Relaxed structures from a DFT study of these cases:
- an In vacancy with added 2 H near the interface of amorphous Al2O3 on amorphous In3GaZn2O8
- an In vacancy near the interface of amorphous Al2O3 on amorphous In3GaZn2O8

They can include metastable forms and reference structures, such as a clean host or a free molecule. Learned potentials proposed many of the starting structures, and made any amorphous part.

A periodic cell (Al52Ga10H2In29O158Zn20, charge -1), relaxed in r2SCAN:
271
Lattice="11 0 0 0 11 0 0 0 26.1985" pbc="T T T"
O 7.523 9.434 0.236
O 0.354 10.12 0.181
In 8.312 3.468 0.302
In 2.541 3.782 0.588
O 5.598 7.097 0.605
Zn 3.533 0.416 0.745
Zn 6.877 0.18 0.844
O 9.243 5.171 0.976
Ga 5.745 5.207 1.051
In 3.514 7.461 1.064
In 9.384 9.152 1.117
O 5.941 3.149 1.158
O 1.358 7.765 1.155
O 3.86 5.224 1.399
In 0.096 6.067 1.4
Zn 0.04 2.514 1.556
O 9.177 2.272 1.741
O 3.268 9.736 1.692
O 3.277 2.099 1.881
Zn 1.334 9.756 1.93
O 1.029 4.049 2.255
O 9.399 7.505 2.413
O 5.843 0.126 2.475
O 0.849 0.879 2.554
O 8.815 10.569 2.589
Zn 8.452 5.713 2.671
In 5.296 2.145 2.85
O 6.521 5.626 2.776
O 3.992 7.324 3.117
Ga 2.331 1.627 3.446
Zn 4.155 5.253 3.397
Ga 10.312 0.194 3.475
In 4.343 9.58 3.485
Zn 8.863 2.766 3.565
O 0.558 6.576 3.587
O 0.193 9.507 3.563
O 7.135 2.026 3.968
O 9.435 4.553 4.022
Ga 10.151 7.773 4.115
O 3.649 0.542 4.23
O 4.714 3.606 4.234
Zn 2.318 7.214 4.176
In 7.286 10.775 4.236
In 0.657 4.514 4.309
O 6.152 9.005 4.267
In 6.436 6.949 4.579
O 9.97 1.508 4.669
O 1.782 2.675 4.849
O 2.669 5.405 4.796
O 8.526 7.195 5.04
O 2.949 8.844 5.059
Zn 1.151 9.556 5.288
In 6.358 2.949 5.692
O 8.807 10.212 5.689
O 6.843 5.061 5.759
O 10.848 8.176 5.845
Zn 4.324 0.646 6.057
O 6.39 0.623 6.069
In 8.964 5.071 6.066
In 3.221 4.021 6.154
O 0.118 4.92 6.305
O 5.232 7.072 6.315
Zn 1.262 1.662 6.468
In 9.143 1.055 6.63
O 4.539 2.501 6.662
O 1.358 10.725 6.749
O 8.201 3.03 6.818
In 3.897 8.443 6.944
In 8.892 8.493 6.948
Zn 0.403 6.676 7.017
Zn 5.892 5.606 7.408
O 10.735 1.851 7.557
O 9.37 6.504 7.62
O 4.294 10.422 7.578
O 2.132 3.015 7.662
O 1.872 7.883 7.73
O 4.222 4.907 8.149
Ga 0.998 9.592 8.13
In 6.432 10.952 8.113
O 7.237 8.941 8.185
O 8.379 0.688 8.649
O 10.306 9.104 8.66
In 3.98 2.83 8.76
O 5.934 1.949 8.948
In 7.833 2.903 8.938
In 0.384 3.111 8.992
O 6.9 4.993 9.047
O 4.156 8.255 9.162
Zn 8.719 5.797 9.283
Zn 2.391 7.342 9.588
O 9.565 4.048 9.664
H 4.796 7.836 9.757
O 1.768 9.909 9.78
In 3.822 10.356 9.835
O 3.17 1.339 10.03
O 5.826 10.463 10.183
O 1.809 3.7 10.35
In 5.076 5.431 10.267
Ga 10.44 8.233 10.327
In 7.105 8.708 10.268
O 0.676 6.911 10.423
O 10.676 1.598 10.514
O 8.807 7.346 10.473
Zn 1.306 0.606 10.652
In 9.057 0.283 10.754
O 4.631 3.471 10.809
O 3.312 6.326 10.923
Zn 5.949 1.989 10.979
O 7.904 2.096 10.999
O 6.143 7.062 11.143
Ga 2.99 2.771 11.586
In 1.568 5.358 11.603
O 10.428 9.602 11.608
In 9.489 3.212 11.772
O 7.76 10.018 11.832
Zn 7.887 6.456 12.03
H 4.264 8.621 11.95
O 3.956 9.543 12.057
O 2.039 1.327 12.315
O 8.013 4.635 12.517
O 10.95 4.427 12.573
Zn 6.037 10.671 12.555
O 5.3 1.466 12.731
O 2.818 4.134 12.86
O 9.966 1.42 13.233
Ga 9.991 8.949 13.3
O 8.581 7.683 13.396
Ga 0.8 1.266 13.625
In 2.536 9.149 13.6
Zn 3.751 5.406 13.849
O 0.614 8.075 13.795
O 3.447 7.325 14.034
Ga 5.754 2.423 14.216
Al 7.728 4.322 14.219
Al 0.149 4.188 14.293
O 5.686 4.315 14.327
O 1.304 10.696 14.433
O 7.607 2.549 14.471
O 6.227 10.222 14.492
In 7.188 8.414 14.689
O 0.84 2.668 14.794
O 9.421 9.882 14.836
O 1.249 5.385 14.891
O 9.523 4.493 14.956
In 9.045 1.112 15.146
Al 0.803 7.045 15.228
O 7.436 5.725 15.357
O 3.127 9.322 15.664
O 5.141 1.56 15.787
O 5.636 7.478 15.84
Al 5.699 5.495 15.944
O 3.928 5.681 15.885
Al 3.685 7.566 15.897
O 10.175 7.205 15.96
Al 9.064 5.837 16.058
Al 6.009 10.987 16.085
Al 1.797 10.385 16.163
O 2.835 3.388 16.413
Al 9.715 8.928 16.351
Al 2.273 5.112 16.513
O 1.966 7.056 16.53
O 7.662 0.398 16.639
Al 1.161 2.521 16.59
O 10.253 1.914 16.73
O 8.02 8.471 16.676
O 1.962 0.971 16.845
Al 4.405 2.792 16.921
O 0.289 9.614 16.91
O 5.681 4.066 17.118
O 0.439 4.146 17.153
O 5.472 9.772 17.264
Al 9.692 3.419 17.515
Al 6.429 8.069 17.469
O 8.866 5.024 17.587
O 7.925 2.806 17.883
O 4.014 7.701 17.869
O 6.643 6.287 17.995
Al 7.161 4.439 18.097
O 2.586 10.138 18.229
Al 7.821 1.114 18.268
O 2.457 5.217 18.33
Al 4.125 9.37 18.325
O 4.161 1.874 18.397
Al 0.827 9.512 18.647
Al 2.483 0.998 18.677
Al 2.679 6.892 18.748
O 1.347 2.437 18.758
Al 1.064 4.288 19.007
O 6.417 0.486 19.171
O 1.301 7.904 19.171
O 6.742 8.478 19.222
O 10.118 8.992 19.233
O 9.257 0.744 19.292
O 10.087 3.355 19.302
O 0.742 0.097 19.549
Al 10.818 1.734 19.533
O 10.981 5.636 19.505
Al 7.177 6.757 19.677
Al 5.014 1.455 19.922
O 7.439 4.655 19.892
Al 10.634 7.345 19.902
Al 9.361 4.953 19.999
O 8.88 6.742 20.051
O 4.502 9.337 20.133
Al 9.436 10.245 20.234
Al 6.347 9.921 20.288
O 3.299 0.813 20.394
O 3.414 6.718 20.405
O 1.844 4.198 20.805
O 5.825 2.781 20.908
O 5.902 6.351 20.872
O 7.94 10.116 21.077
Al 4.767 7.712 21.21
O 0.403 1.821 21.264
Al 6.072 4.599 21.27
Al 0.914 0.113 21.436
O 5.519 0.312 21.409
Al 2.915 5.437 21.495
Al 3.751 10.419 21.485
O 0.086 7.388 21.628
O 2.041 9.761 21.556
O 9.707 4.638 21.733
O 10.371 10.331 21.72
Al 1.364 3.031 22.032
O 6.115 8.718 21.953
Al 6.377 1.671 22.233
O 4.319 4.534 22.152
Al 1.664 8.083 22.359
Al 0.109 5.711 22.515
O 3.599 8.189 22.536
Al 7.527 9.434 22.647
O 8.076 2.092 22.68
O 1.896 6.244 22.685
O 7.103 4.72 22.804
Al 8.661 3.82 22.889
O 2.752 2.344 22.951
O 0.666 4.011 23.262
O 3.915 10.831 23.321
O 0.957 0.356 23.438
Al 10.442 9.94 23.425
Al 4.094 3.375 23.481
O 8.971 8.814 23.474
O 6.998 10.913 23.635
O 5.535 2.33 23.665
Al 2.594 0.825 23.862
O 0.724 8.739 23.857
O 10.169 5.928 24.001
O 4.989 6.343 24.099
Al 8.293 1.145 24.217
Al 6.538 5.665 24.219
Al 4.114 7.808 24.165
Al 5.342 10.697 24.37
O 9.76 0.242 24.549
O 9.246 3.509 24.535
Al 9.301 7.335 24.475
O 7.576 7.014 24.809
O 5.356 8.991 24.799
Al 10.948 4.097 24.859
Al 0.439 0.694 25.331
O 3.982 3.379 25.264
O 2.802 8.013 25.318
O 2.269 0.762 25.548
O 7.418 1.714 25.649
Al 5.647 2.562 25.593
O 6.568 4.515 25.567
Al 1.005 8.422 25.629
O 5.14 0.712 25.82
O 0.291 2.437 25.785
Al 6.555 8.128 25.792
O 1.033 5.016 25.946
O 10.231 7.827 25.884

A periodic cell (Al52Ga10H2In29O158Zn20, charge -1), relaxed in r2SCAN:
271
Lattice="11 0 0 0 11 0 0 0 26.1985" pbc="T T T"
O 7.525 9.443 0.237
O 0.361 10.121 0.175
In 8.309 3.478 0.306
In 2.54 3.777 0.596
O 5.587 7.102 0.597
Zn 6.883 0.189 0.849
Zn 3.541 0.408 0.752
O 9.237 5.18 0.976
Ga 5.742 5.214 1.053
In 3.505 7.46 1.07
In 9.382 9.145 1.126
O 5.943 3.157 1.153
O 1.349 7.763 1.151
O 3.858 5.222 1.399
In 0.094 6.063 1.399
Zn 0.032 2.501 1.563
O 9.168 2.274 1.742
O 3.267 9.726 1.695
O 3.273 2.09 1.888
Zn 1.332 9.755 1.934
O 1.025 4.04 2.247
O 9.399 7.501 2.42
O 5.833 0.126 2.469
O 0.84 0.873 2.558
O 8.816 10.564 2.593
Zn 8.451 5.706 2.682
In 5.303 2.145 2.844
O 6.519 5.628 2.772
O 3.974 7.311 3.122
Zn 4.152 5.24 3.403
Ga 10.311 0.178 3.491
Ga 2.326 1.614 3.455
In 4.324 9.553 3.505
Zn 8.857 2.744 3.578
O 0.556 6.563 3.583
O 0.198 9.497 3.572
O 7.131 2.007 3.978
O 9.431 4.535 4.02
Ga 10.152 7.757 4.126
O 3.607 0.497 4.238
O 4.713 3.591 4.227
Zn 2.311 7.198 4.198
O 6.154 8.978 4.238
In 7.27 10.758 4.237
In 0.65 4.501 4.303
In 6.435 6.931 4.594
O 9.965 1.487 4.686
O 2.665 5.385 4.796
O 1.768 2.662 4.859
O 8.526 7.172 5.046
O 2.95 8.808 5.096
Zn 1.159 9.54 5.299
In 6.327 2.912 5.705
O 8.782 10.19 5.7
O 6.836 5.032 5.754
O 10.85 8.157 5.853
Zn 4.266 0.582 6.072
O 6.333 0.586 6.05
In 8.96 5.036 6.072
In 3.183 4.019 6.181
O 0.117 4.911 6.293
O 5.228 7.051 6.333
Zn 1.236 1.664 6.487
O 4.48 2.458 6.63
In 9.137 1.022 6.65
O 8.182 2.995 6.817
O 1.325 10.719 6.76
Zn 0.397 6.657 7.033
In 3.886 8.394 7.008
In 8.88 8.464 6.96
Zn 5.899 5.579 7.408
O 10.71 1.854 7.577
O 9.366 6.467 7.628
O 4.253 10.365 7.601
O 2.101 3.018 7.701
O 1.876 7.846 7.774
O 4.221 4.868 8.14
Ga 1.001 9.564 8.133
In 6.393 10.907 8.084
O 7.217 8.898 8.184
O 10.3 9.068 8.637
O 8.345 0.654 8.654
In 3.981 2.773 8.727
O 5.928 1.941 8.901
In 7.832 2.877 8.945
O 6.899 4.951 9.035
In 0.369 3.052 9.057
Zn 8.702 5.777 9.296
O 4.15 8.194 9.3
O 9.559 4.028 9.7
Zn 2.379 7.345 9.69
O 1.719 9.857 9.807
O 3.109 1.308 9.999
H 4.665 7.82 10.038
In 3.784 10.297 9.997
O 5.822 10.491 10.112
In 5.064 5.378 10.246
Ga 10.405 8.23 10.313
In 7.014 8.673 10.273
O 1.76 3.673 10.446
O 10.597 1.543 10.546
O 0.657 6.92 10.479
O 8.779 7.343 10.466
Zn 1.2 0.503 10.699
In 8.932 0.24 10.783
O 4.595 3.42 10.79
Zn 5.913 1.857 10.924
O 7.859 2.087 11.013
O 3.276 6.196 11
O 6.149 6.966 11.138
Ga 2.998 2.638 11.494
O 10.366 9.61 11.594
In 1.512 5.344 11.654
In 9.465 3.187 11.801
O 7.626 9.965 11.875
Zn 7.893 6.451 12.036
O 3.951 9.747 12.057
O 1.958 1.332 12.299
Zn 5.732 10.505 12.547
O 10.953 4.403 12.63
O 8.069 4.645 12.554
O 5.188 1.41 12.654
O 2.934 3.999 12.987
O 9.944 1.463 13.28
Ga 10.04 8.915 13.29
O 8.618 7.649 13.428
In 2.662 9.128 13.495
Ga 0.763 1.237 13.641
H 2.456 3.591 13.734
O 0.672 8.061 13.747
Zn 4.126 5.455 13.828
O 5.668 4.222 14.038
O 3.509 7.271 14.037
Ga 5.715 2.356 14.094
Al 7.565 4.312 14.204
Al 0.076 4.191 14.361
O 1.286 10.664 14.395
O 7.552 2.528 14.46
O 6.211 10.292 14.51
In 7.254 8.547 14.646
O 0.949 2.711 14.739
O 9.422 9.865 14.81
O 1.27 5.363 14.854
O 9.471 4.458 15.026
In 8.994 1.122 15.144
Al 0.831 7.03 15.176
O 7.344 5.693 15.392
O 3.153 9.338 15.609
O 5.134 1.608 15.755
O 10.191 7.186 15.921
Al 3.713 7.607 15.87
O 5.685 7.644 15.889
O 4.057 5.733 15.951
Al 9.009 5.855 16.037
Al 5.982 0.049 16.088
Al 1.813 10.393 16.095
Al 9.772 8.921 16.321
O 2.88 3.432 16.37
Al 5.781 5.789 16.37
Al 2.351 5.163 16.478
O 2 7.056 16.471
O 7.653 0.396 16.646
Al 1.206 2.538 16.562
O 10.292 1.933 16.66
O 8.082 8.509 16.677
O 2.002 0.98 16.796
Al 4.448 2.841 16.898
O 0.324 9.62 16.886
O 0.459 4.155 17.116
O 5.718 4.1 17.178
O 5.472 9.861 17.313
Al 9.733 3.443 17.45
Al 6.496 8.255 17.467
O 8.856 5.043 17.591
O 7.984 2.778 17.853
O 6.609 6.358 17.945
O 4.003 7.734 17.872
Al 7.219 4.354 18.117
O 2.599 10.166 18.223
Al 7.848 1.1 18.27
O 2.475 5.239 18.305
Al 4.124 9.391 18.344
O 4.192 1.904 18.369
Al 2.517 1.016 18.64
Al 0.847 9.538 18.626
O 1.375 2.45 18.715
Al 2.692 6.909 18.756
Al 1.078 4.305 18.973
O 1.314 7.924 19.145
O 6.446 0.517 19.189
O 6.783 8.523 19.224
O 10.136 9.014 19.22
O 9.285 0.753 19.282
O 10.118 3.374 19.257
O 0.759 0.116 19.536
Al 10.844 1.75 19.508
O 0.002 5.659 19.473
Al 7.182 6.781 19.648
Al 5.031 1.486 19.907
O 7.443 4.679 19.87
Al 10.651 7.367 19.878
Al 9.386 4.972 19.963
O 8.889 6.757 20.003
O 4.52 9.353 20.141
Al 9.454 10.257 20.232
Al 6.361 9.952 20.309
O 3.325 0.837 20.365
O 3.418 6.735 20.408
O 1.853 4.212 20.786
O 5.909 6.376 20.841
O 5.839 2.809 20.899
O 7.959 10.144 21.085
O 0.42 1.839 21.242
Al 4.773 7.731 21.22
Al 6.073 4.625 21.269
Al 0.926 0.13 21.425
O 5.528 0.339 21.409
Al 2.915 5.451 21.493
O 2.06 9.783 21.546
Al 3.764 10.455 21.477
O 0.098 7.403 21.605
O 9.715 4.651 21.7
O 10.39 10.34 21.713
O 6.13 8.738 21.95
Al 1.371 3.05 22.019
O 4.325 4.553 22.144
Al 6.387 1.699 22.232
Al 1.672 8.099 22.354
Al 0.105 5.728 22.506
O 3.602 8.196 22.541
O 8.085 2.118 22.672
O 1.892 6.254 22.681
Al 7.538 9.458 22.654
O 7.115 4.749 22.793
O 2.758 2.365 22.943
Al 8.677 3.849 22.881
O 0.658 4.019 23.251
O 3.926 10.853 23.312
O 0.969 0.374 23.427
Al 10.452 9.954 23.419
Al 4.098 3.397 23.48
O 8.98 8.831 23.47
O 7.005 10.936 23.635
O 5.542 2.358 23.659
O 0.732 8.751 23.85
Al 2.603 0.845 23.86
O 10.139 5.943 23.968
O 4.993 6.353 24.081
Al 8.309 1.176 24.214
Al 6.544 5.68 24.22
Al 4.115 7.816 24.172
Al 5.349 10.711 24.369
O 9.77 0.258 24.539
O 9.253 3.506 24.529
Al 9.295 7.351 24.471
O 7.572 7.033 24.809
O 5.357 9.004 24.796
Al 10.961 4.069 24.86
Al 0.451 0.691 25.331
O 3.98 3.388 25.262
O 2.801 8.014 25.319
O 2.28 0.763 25.546
O 7.421 1.727 25.646
Al 5.649 2.572 25.59
O 6.569 4.526 25.562
Al 1.004 8.428 25.627
O 5.142 0.725 25.815
O 0.299 2.431 25.786
Al 6.551 8.141 25.798
O 1.029 5.011 25.938
O 10.229 7.835 25.876

A periodic cell (Al52Ga10H2In29O158Zn20, charge +2, net moment 1 μB), relaxed in HSE06:
271
Lattice="11 0 0 0 11 0 0 0 26.1985" pbc="T T T"
O 7.521 9.48 0.246
O 0.315 10.065 0.206
In 8.25 3.538 0.381
O 5.53 7.176 0.621
In 2.566 3.766 0.661
Zn 6.926 0.245 0.814
Zn 3.59 0.362 0.778
O 9.222 5.185 1.042
In 9.377 9.122 1.049
Ga 5.725 5.292 1.056
In 3.465 7.481 1.108
O 1.315 7.725 1.15
O 5.972 3.219 1.161
O 3.851 5.235 1.434
In 0.081 6.035 1.393
Zn 0.047 2.439 1.615
O 9.175 2.279 1.715
O 3.258 9.694 1.757
O 3.288 2.057 1.946
Zn 1.319 9.723 1.948
O 1.036 3.99 2.291
O 5.848 0.184 2.442
O 9.446 7.521 2.376
O 8.831 10.541 2.541
O 0.852 0.806 2.573
Zn 8.444 5.769 2.721
In 5.333 2.175 2.803
O 6.504 5.666 2.783
O 3.906 7.287 3.177
Zn 4.065 5.192 3.424
Ga 10.295 0.114 3.474
Ga 2.32 1.547 3.488
Zn 8.846 2.748 3.526
O 0.55 6.523 3.613
O 0.217 9.463 3.631
In 4.22 9.469 3.595
O 7.136 2.014 3.996
O 9.411 4.521 4.039
Ga 10.194 7.761 4.067
In 7.221 10.735 4.114
O 4.693 3.546 4.246
O 6.103 8.974 4.191
O 3.511 0.373 4.316
In 0.616 4.465 4.322
Zn 2.293 7.124 4.304
In 6.347 6.938 4.538
O 10.05 1.522 4.596
O 2.618 5.283 4.848
O 1.743 2.587 4.911
O 8.492 7.139 4.936
O 2.858 8.748 5.239
Zn 1.103 9.535 5.398
O 8.825 10.201 5.489
In 6.291 2.943 5.657
O 6.809 5.059 5.811
O 10.777 8.117 5.888
O 6.35 0.497 6.023
In 8.93 5.04 6.04
Zn 4.33 0.497 6.059
In 3.134 3.842 6.156
O 5.041 7.03 6.186
O 0.066 4.89 6.321
In 9.136 1.049 6.403
Zn 1.098 1.633 6.546
O 4.521 2.365 6.643
In 8.798 8.416 6.683
O 8.098 2.971 6.769
O 1.092 10.699 6.898
Zn 0.33 6.62 7.077
In 3.788 8.315 7.119
Zn 5.768 5.684 7.33
O 10.51 2.05 7.563
O 9.258 6.47 7.638
O 4.274 10.319 7.688
O 2.127 2.826 7.772
O 7.142 8.777 7.811
O 1.717 7.817 7.926
O 4.181 4.698 8.013
In 6.419 10.764 8.01
Ga 0.937 9.527 8.268
O 8.401 0.466 8.354
In 4.071 2.591 8.695
In 8.048 2.53 8.813
O 10.206 9.272 8.923
O 6.06 1.826 8.979
In 0.413 3.075 9.08
Zn 8.558 5.67 9.243
O 6.449 5.9 9.221
O 4.288 7.92 9.215
In 6.501 8.009 9.617
O 9.355 3.927 9.674
Zn 2.267 7.601 9.928
O 1.884 9.739 9.874
In 4.47 5.462 9.962
In 4.009 10.102 9.966
In 9.38 0.034 10.137
O 3.38 1.179 10.098
O 6.096 10.031 10.108
O 10.885 1.409 10.364
O 1.829 3.802 10.424
O 8.514 7.252 10.45
Ga 10.146 8.122 10.4
Zn 1.551 0.511 10.689
O 4.621 3.482 10.705
O 0.489 6.96 10.653
O 8.052 1.629 10.877
Zn 6.03 1.894 10.957
O 3.105 6.337 11.169
Ga 3.047 2.75 11.477
O 9.939 9.59 11.592
In 1.355 5.378 11.81
In 9.297 2.921 11.857
O 6.262 7.239 11.886
O 3.751 9.782 12.121
Zn 8.233 6.385 12.189
O 2.07 1.419 12.329
O 10.867 4.025 12.43
O 8.04 4.558 12.543
O 5.355 1.459 12.69
O 5.947 8.116 12.786
O 2.959 3.984 13.027
Zn 5.222 10.579 12.994
O 10.027 1.465 13.367
H 4.279 7.602 13.355
Ga 9.975 9.099 13.367
O 8.683 7.759 13.463
In 2.441 9.341 13.578
Ga 0.846 1.402 13.657
H 2.41 3.549 13.714
O 0.633 8.327 13.736
Zn 4.099 5.23 14.032
O 0.937 5.663 13.987
O 3.612 7.255 13.961
O 5.737 4.186 14.146
Ga 5.835 2.346 14.197
Al 10.982 4.218 14.166
Al 7.613 4.334 14.248
O 7.666 2.538 14.472
O 1.347 10.879 14.523
O 6.254 10.287 14.59
O 1.053 2.916 14.707
In 7.167 8.408 14.696
O 9.441 9.991 14.89
O 9.455 4.564 14.962
Al 0.722 7.056 14.973
In 9.089 1.161 15.232
O 7.349 5.812 15.352
O 3.071 9.289 15.594
O 5.215 1.604 15.815
O 10.192 7.266 15.867
O 4.09 5.758 16.001
Al 9.016 5.947 16.017
Al 3.681 7.603 15.956
O 5.633 7.668 15.976
Al 6.079 0.057 16.191
O 1.961 6.851 16.159
Al 1.859 10.474 16.233
O 2.984 3.504 16.39
Al 5.82 5.827 16.431
Al 9.782 8.986 16.356
Al 1.28 2.655 16.541
O 10.404 2.094 16.621
O 7.737 0.436 16.713
Al 2.408 5.165 16.712
O 8.086 8.515 16.665
O 2.059 1.102 16.829
Al 4.531 2.865 16.948
O 0.334 9.683 16.922
O 0.621 4.334 17.006
O 5.801 4.135 17.185
Al 9.819 3.554 17.447
O 5.48 9.857 17.351
O 8.895 5.111 17.542
Al 6.538 8.286 17.526
O 8.081 2.842 17.858
O 3.849 7.77 17.878
O 6.636 6.406 17.974
Al 7.288 4.396 18.147
O 2.614 10.233 18.149
Al 7.896 1.182 18.33
O 4.24 1.982 18.419
Al 4.116 9.42 18.384
O 2.526 5.324 18.461
Al 2.551 1.112 18.681
O 1.429 2.571 18.733
Al 0.854 9.616 18.666
Al 2.713 6.97 18.982
Al 1.106 4.377 19.11
O 6.474 0.58 19.179
O 10.227 3.484 19.215
O 1.331 8.004 19.169
O 10.155 9.095 19.241
O 9.35 0.843 19.3
O 6.793 8.55 19.263
O 0.024 5.758 19.446
O 0.828 0.209 19.531
Al 10.903 1.83 19.527
Al 7.201 6.808 19.708
O 7.5 4.75 19.88
Al 10.659 7.446 19.912
Al 5.078 1.546 19.966
Al 9.427 5.053 19.98
O 8.914 6.824 20.025
O 4.521 9.38 20.154
Al 6.367 10.005 20.328
Al 9.469 10.34 20.253
O 3.355 0.883 20.369
O 3.434 6.788 20.567
O 1.833 4.312 20.897
O 5.923 6.405 20.887
O 5.892 2.857 20.961
O 7.97 10.226 21.076
O 0.457 1.903 21.25
Al 4.818 7.779 21.33
O 5.556 0.394 21.396
Al 6.106 4.653 21.35
Al 0.954 0.193 21.46
O 2.075 9.836 21.544
Al 3.784 10.507 21.49
O 9.822 4.649 21.647
O 0.136 7.444 21.622
Al 2.924 5.506 21.658
O 10.412 10.407 21.715
O 6.155 8.823 21.966
Al 1.352 3.104 22.094
O 4.338 4.585 22.227
Al 6.482 1.714 22.312
Al 1.681 8.167 22.397
Al 0.085 5.774 22.537
O 3.601 8.285 22.592
O 8.141 2.311 22.7
Al 7.54 9.602 22.671
O 7.157 4.866 22.845
O 1.86 6.313 22.804
O 2.736 2.42 23.015
Al 8.796 4.112 22.992
O 0.617 4.056 23.334
O 3.959 10.933 23.295
O 0.99 0.422 23.422
Al 10.432 10.012 23.421
Al 4.111 3.406 23.532
O 8.958 8.916 23.471
O 7.009 0.104 23.577
O 5.556 2.397 23.698
O 9.784 5.901 23.768
Al 2.62 0.861 23.883
O 0.72 8.816 23.859
O 4.978 6.46 24.077
Al 6.518 5.776 24.246
Al 4.104 7.919 24.224
Al 8.501 1.501 24.261
Al 9.211 7.394 24.416
Al 5.385 10.82 24.354
O 9.805 0.33 24.555
O 9.322 3.372 24.609
O 7.516 7.133 24.844
O 5.343 9.114 24.817
Al 0.056 3.829 24.964
O 3.98 3.394 25.314
Al 0.499 0.6 25.358
O 2.781 8.05 25.358
O 2.316 0.604 25.555
Al 5.66 2.593 25.605
O 6.565 4.632 25.596
Al 0.983 8.412 25.622
O 7.432 1.806 25.659
O 5.162 0.774 25.839
O 10.229 7.774 25.795
Al 6.5 8.22 25.822
O 0.427 2.316 25.86
O 0.993 4.926 25.981
